Relaxed structures: P63/mmc Co(0001) on P63/mmc BN(0001)

1 cell of Co(0001) on 1 of BN(0001), with [1-210] along [11-20]; the film is strained by +1.5% and +1.5% in the plane and −1.6% along its normal. The learned potential PET-MAD placed the film on the substrate, for up to three pairs of terminations. DFT then relaxed up to 6 Å on each side of the interface, with the rest of the substrate held and the rest of the film rigid, and the same atoms of each slab alone.

The strained slab of P63/mmc Co(0001) alone (Co6), relaxed in r2SCAN+rVV10:
6
Lattice="2.5023 0 0 -1.2511 2.1671 0 0 0 23.04" pbc="T T F"
Co -0.009 1.423 6.604
Co 1.254 0.694 8.507
Co -0.022 1.431 10.553
Co 1.241 0.702 12.505
Co -0.01 1.424 14.474
Co 1.241 0.702 16.443
